Relaxed point defects in CuMg2LiRb2Te4 (C222)

Each is one defect in a periodic cell, named by the atoms that it adds and removes. Nearby atoms may have rearranged, and its site needn't be the most stable one. Unless it was free, the lattice is the bulk crystal's, which may come from another functional.

Na in place of one Mg atom (Cu10Li10Mg19NaRb20Te40, charge -1), relaxed in r2SCAN+rVV10:
100
Lattice="3.1613 -7.6015 -12.6451 3.1613 7.6015 -12.6451 15.8065 -7.6015 0" pbc="T T T"
Te 11.093 -1.64 -23.753
Te 17.354 -5.965 -23.743
Rb 14.224 -3.801 -23.719
Li 18.969 -7.605 -22.12
Mg 6.32 -0.002 -22.126
Rb 11.056 -3.812 -20.555
Te 20.586 -5.969 -20.505
Te 14.271 -5.945 -20.515
Rb 17.397 -3.801 -20.541
Te 7.871 -1.65 -20.526
Te 14.17 -1.648 -20.508
Mg 12.644 -7.578 -18.969
Cu 15.799 -7.592 -18.959
Cu 6.332 -0.009 -18.966
Mg 9.5 -0.012 -18.986
Mg 18.967 -7.6 -18.942
Te 7.905 1.636 -17.46
Te 14.231 -9.234 -17.445
Te 17.336 -5.971 -17.414
Te 11.016 -5.947 -17.422
Rb 7.889 -3.798 -17.395
Rb 14.23 -3.811 -17.382
Te 17.414 -1.65 -17.413
Te 4.791 -1.636 -17.422
Te 11.115 -1.649 -17.432
Rb 4.761 3.782 -17.38
Mg 9.477 -7.598 -15.816
Li 12.632 -7.598 -15.816
Mg 15.788 -7.629 -15.801
Mg 6.341 0.027 -15.813
Li 9.493 -0.002 -15.821
Mg 12.641 -0.004 -15.802
Li 15.804 -0.003 -15.802
Li 18.966 -7.609 -15.739
Te 4.887 1.694 -14.254
Rb 14.212 -11.395 -14.23
Te 17.241 -9.3 -14.243
Te 11.021 -9.234 -14.196
Te 7.929 -5.962 -14.195
Te 14.229 -5.959 -14.216
Rb 17.419 -3.882 -14.179
Rb 11.06 -3.801 -14.219
Rb 4.703 -3.722 -14.183
Te 7.897 -1.642 -14.221
Te 14.191 -1.638 -14.185
Te 11.097 1.638 -14.19
Rb 7.912 3.793 -14.239
Te 4.701 5.968 -14.193
Cu 6.322 0.007 -12.652
Mg 6.313 -7.6 -12.65
Cu 9.479 -7.597 -12.65
Mg 12.655 -7.602 -12.646
Cu 15.796 -7.601 -12.645
Na 18.964 -7.598 -12.648
Mg 9.468 0.001 -12.646
Cu 12.643 0.004 -12.643
Mg 15.811 0.002 -12.643
Rb 17.42 -11.322 -11.108
Te 14.23 -9.243 -11.075
Te 4.699 -5.97 -11.098
Te 11.025 -5.966 -11.102
Rb 7.911 -3.791 -11.061
Rb 14.209 -3.807 -11.054
Te 4.884 -1.695 -11.053
Te 11.101 -1.634 -11.097
Te 17.425 -1.634 -11.101
Te 7.894 1.646 -11.074
Rb 4.703 3.721 -11.114
Te 17.236 -5.908 -11.043
Li 3.158 -0.003 -9.554
Li 6.319 -7.604 -9.49
Mg 9.481 -7.606 -9.49
Li 12.631 -7.604 -9.472
Mg 15.783 -7.574 -9.48
Mg 6.336 -0.026 -9.491
Li 9.492 0.005 -9.476
Mg 12.646 0.003 -9.477
Te 17.335 -9.236 -7.872
Te 7.947 -5.96 -7.881
Rb 4.759 -3.777 -7.928
Rb 11.061 -3.796 -7.893
Rb 17.362 -3.821 -7.914
Te 14.186 -1.633 -7.856
Te 4.786 1.632 -7.877
Te 14.218 -5.965 -7.831
Te 7.894 -1.631 -7.848
Cu 9.481 -7.597 -6.324
Mg 12.624 -7.614 -6.308
Cu 15.794 -7.61 -6.326
Mg 3.157 0.001 -6.35
Cu 6.327 0.01 -6.333
Te 11.014 -5.963 -4.766
Rb 7.9 -3.795 -4.756
Te 4.779 -1.635 -4.792
Te 1.538 1.63 -4.785
Rb 14.204 -3.779 -4.722
Mg 15.802 -7.604 -3.165
Li 3.156 -0.004 -3.172
Te 14.261 -5.967 -1.549
Cu 15.804 -7.6 -0.002
